Relaxed point defects in HfTa7Ga8Pt8 (F-43m)

Each is one defect in a periodic cell, named by the atoms that it adds and removes. Nearby atoms may have rearranged, and its site needn't be the most stable one. Unless it was free, the lattice is the bulk crystal's, which may come from another functional.

One Ga vacancy (Ga31Hf4Pt32Ta28), relaxed in r2SCAN:
95
Lattice="0 12.0735 0 -12.0735 0 0 0 0 12.0735" pbc="T T T"
Ga -9.006 0.007 0.007
Ga -6.043 2.969 0.007
Ta -3.018 3.018 0.001
Ga -12.067 3.067 0.007
Ga -9.104 6.03 0.007
Ta -9.055 9.055 0.001
Ta -3.018 9.055 0.006
Hf -12.022 0.051 0.051
Hf -6.088 5.985 0.051
Pt -4.519 1.506 1.506
Pt -1.518 4.531 1.506
Pt -10.568 7.555 1.506
Pt -4.516 7.558 1.545
Pt -7.542 10.555 1.506
Pt -1.521 10.553 1.545
Pt -10.489 1.585 1.585
Pt -7.622 4.452 1.585
Ga -6.043 0.007 2.969
Ta -3.018 0.001 3.018
Ta -5.979 3.018 3.018
Ga -3.018 3.018 3.018
Ta -0.058 3.018 3.018
Ga -12.067 6.03 2.969
Ta -3.018 6.035 3.018
Ta -9.055 6.094 3.018
Ta -12.072 9.055 3.018
Ga -9.055 9.055 3.018
Ta -6.038 9.055 3.018
Ga -3.018 9.055 3.018
Ta -9.055 12.016 3.018
Ga -12.067 0.007 3.067
Ga -6.043 6.03 3.067
Pt -1.518 1.506 4.531
Pt -7.622 1.585 4.452
Pt -10.489 4.452 4.452
Pt -4.519 4.531 4.531
Pt -7.542 7.555 4.531
Pt -1.521 7.558 4.492
Pt -10.568 10.555 4.531
Pt -4.516 10.553 4.492
Ga -9.104 0.007 6.03
Hf -6.088 0.051 5.985
Ga -12.067 2.969 6.03
Ta -3.018 3.018 6.035
Ga -6.043 3.067 6.03
Hf -12.022 5.985 5.985
Ga -9.006 6.03 6.03
Ta -6.025 6.048 6.048
Ga -3.004 6.044 6.044
Ga -0.007 9.041 6.044
Ta -9.055 9.055 6.035
Ga -6.029 9.069 6.044
Ta -3.018 9.055 6.03
Ga -3.033 12.066 6.044
Ta -0.011 12.062 6.048
Ta -9.055 3.018 6.094
Pt -4.525 7.548 7.548
Pt -1.512 10.562 7.548
Pt -10.568 1.506 7.555
Pt -4.516 1.545 7.558
Pt -7.542 4.531 7.555
Pt -1.521 4.492 7.558
Pt -10.529 7.558 7.558
Pt -7.581 10.553 7.558
Ga -0.007 6.044 9.041
Ga -6.029 12.066 9.041
Ta -9.055 0.001 9.055
Ta -3.018 0.006 9.055
Ta -12.072 3.018 9.055
Ga -9.055 3.018 9.055
Ta -6.038 3.018 9.055
Ga -3.018 3.018 9.055
Ta -9.055 6.035 9.055
Ga -6.029 6.044 9.069
Ta -3.018 6.03 9.055
Ta -12.067 9.055 9.055
Ga -9.055 9.055 9.055
Ta -6.043 9.055 9.055
Ga -3.018 9.055 9.055
Ga -0.007 12.066 9.069
Pt -7.542 1.506 10.555
Pt -1.521 1.545 10.553
Pt -10.568 4.531 10.555
Pt -4.516 4.492 10.553
Pt -1.512 7.548 10.562
Pt -7.581 7.558 10.553
Pt -10.529 10.553 10.553
Pt -4.525 10.562 10.562
Ta -9.055 3.018 12.016
Ga -3.033 6.044 12.066
Ta -0.011 6.048 12.062
Ga -6.029 9.041 12.066
Ga -0.007 9.069 12.066
Ta -6.025 12.062 12.062
Ga -3.004 12.066 12.066
